Relaxed structures from a DFT study of the gas-phase reaction Al(CH3CH(CH3)O)(CH3)2 + Si(OOH)(OSiH3)3 → Al(OOSi(OSiH3)3)(CH3)2 + CH3CH(CH3)OH; second reactant: a molecular model of a hydroperoxide, surface modeled: silica

They can include metastable forms and fragments. Learned potentials proposed many of the starting structures.

A free molecule (10 H, 5 O and 4 Si atoms, singlet), relaxed in ωB97X-D3(BJ):
19
pbc="F F F"
O 0.957 2.093 -0.012
H 0.88 2.775 -0.696
O 1.403 0.965 -0.795
Si 0.15 -0.129 -0.617
O -0.058 -0.486 0.945
Si 0.313 0.105 2.438
H 0 -0.963 3.418
H 1.754 0.447 2.511
H -0.51 1.304 2.73
O -1.21 0.474 -1.246
Si -2.292 1.646 -0.853
H -3.568 1.346 -1.543
H -1.786 2.967 -1.312
H -2.502 1.688 0.615
O 0.61 -1.427 -1.448
Si 1.309 -2.878 -1.104
H 0.261 -3.862 -0.736
H 2.026 -3.337 -2.316
H 2.264 -2.727 0.023

A free molecule (1 Al, 2 C, 15 H, 5 O and 4 Si atoms, singlet), relaxed in ωB97X-D3(BJ):
27
pbc="F F F"
Al -0.246 0.33 1.852
C -0.07 -1.261 2.964
H -0.437 -2.167 2.454
H 0.978 -1.445 3.262
H -0.645 -1.161 3.901
C 0.332 2.112 2.382
H 0.339 2.822 1.54
H -0.326 2.536 3.16
H 1.351 2.089 2.807
O -1.699 0.453 0.753
O -1.832 -0.856 0.066
Si -0.57 -0.401 -0.877
O -0.777 0.881 -1.826
Si -1.658 2.278 -1.641
H -1.118 3.083 -0.522
H -1.488 3.025 -2.911
H -3.089 1.965 -1.433
O -0.08 -1.641 -1.793
Si 0.062 -1.907 -3.419
H 1.144 -1.053 -3.968
H -1.219 -1.596 -4.097
H 0.406 -3.336 -3.601
O 0.712 -0.175 0.204
Si 2.184 -0.995 0.182
H 2.971 -0.394 1.28
H 1.957 -2.436 0.412
H 2.819 -0.751 -1.131

The products' complex (1 Al, 5 C, 23 H, 6 O and 4 Si atoms, singlet), relaxed in ωB97X-D3(BJ):
39
pbc="F F F"
Al -0.76 0.942 1.281
C -1.989 0.099 2.546
H -2.772 0.791 2.9
H -2.488 -0.803 2.155
H -1.426 -0.218 3.443
C 0.055 2.691 1.554
H 0.805 2.923 0.779
H -0.698 3.498 1.536
H 0.568 2.753 2.529
C -3.965 0.619 -0.439
H -3.984 0.798 0.646
H -4.222 1.556 -0.958
H -4.73 -0.136 -0.675
C -2.602 0.125 -0.881
H -2.341 -0.806 -0.353
C -2.479 -0.089 -2.379
H -1.467 -0.434 -2.646
H -3.191 -0.863 -2.704
H -2.701 0.841 -2.926
O -1.624 1.138 -0.468
O 0.346 -0.348 0.63
H -0.828 1.033 -1.029
O 0.863 0.233 -0.618
Si 2.226 -0.718 -0.719
O 2.982 -0.255 -2.069
Si 4.394 0.529 -2.395
H 5.551 -0.307 -1.991
H 4.439 0.774 -3.856
H 4.442 1.824 -1.671
O 3.203 -0.458 0.544
Si 2.99 -0.491 2.179
H 2.24 -1.702 2.589
H 2.286 0.727 2.646
H 4.346 -0.524 2.782
O 1.791 -2.27 -0.832
Si 0.478 -3.147 -0.368
H -0.767 -2.582 -0.949
H 0.67 -4.512 -0.92
H 0.361 -3.232 1.106

The reactants' complex (1 Al, 5 C, 23 H, 6 O and 4 Si atoms, singlet), relaxed in ωB97X-D3(BJ):
39
pbc="F F F"
Al 1.288 0.552 -0.346
C 1.441 1.447 1.386
H 0.651 1.159 2.099
H 1.443 2.546 1.297
H 2.403 1.17 1.854
C 2.535 0.918 -1.804
H 2.173 0.513 -2.764
H 2.691 2.002 -1.943
H 3.53 0.476 -1.619
C 1.836 -2.811 -1.519
H 0.973 -2.928 -2.194
H 2.534 -2.091 -1.976
H 2.343 -3.785 -1.438
C 1.381 -2.316 -0.149
H 0.692 -3.067 0.285
C 2.547 -2.124 0.815
H 3.088 -3.069 0.98
H 2.188 -1.753 1.787
H 3.269 -1.394 0.409
O 0.649 -1.107 -0.276
O -0.997 -0.03 -1.829
H -0.472 -0.769 -1.371
O -0.51 1.076 -1.03
Si -1.825 1.399 0.011
O -1.935 0.207 1.072
Si -1.742 -1.355 1.556
H -1.802 -2.282 0.403
H -0.482 -1.513 2.314
H -2.885 -1.648 2.459
O -1.442 2.791 0.697
Si -1.356 3.545 2.161
H -0.167 4.427 2.164
H -1.263 2.541 3.247
H -2.584 4.358 2.341
O -3.144 1.551 -0.887
Si -4.049 0.553 -1.844
H -3.942 -0.846 -1.361
H -5.457 1.007 -1.735
H -3.601 0.649 -3.252
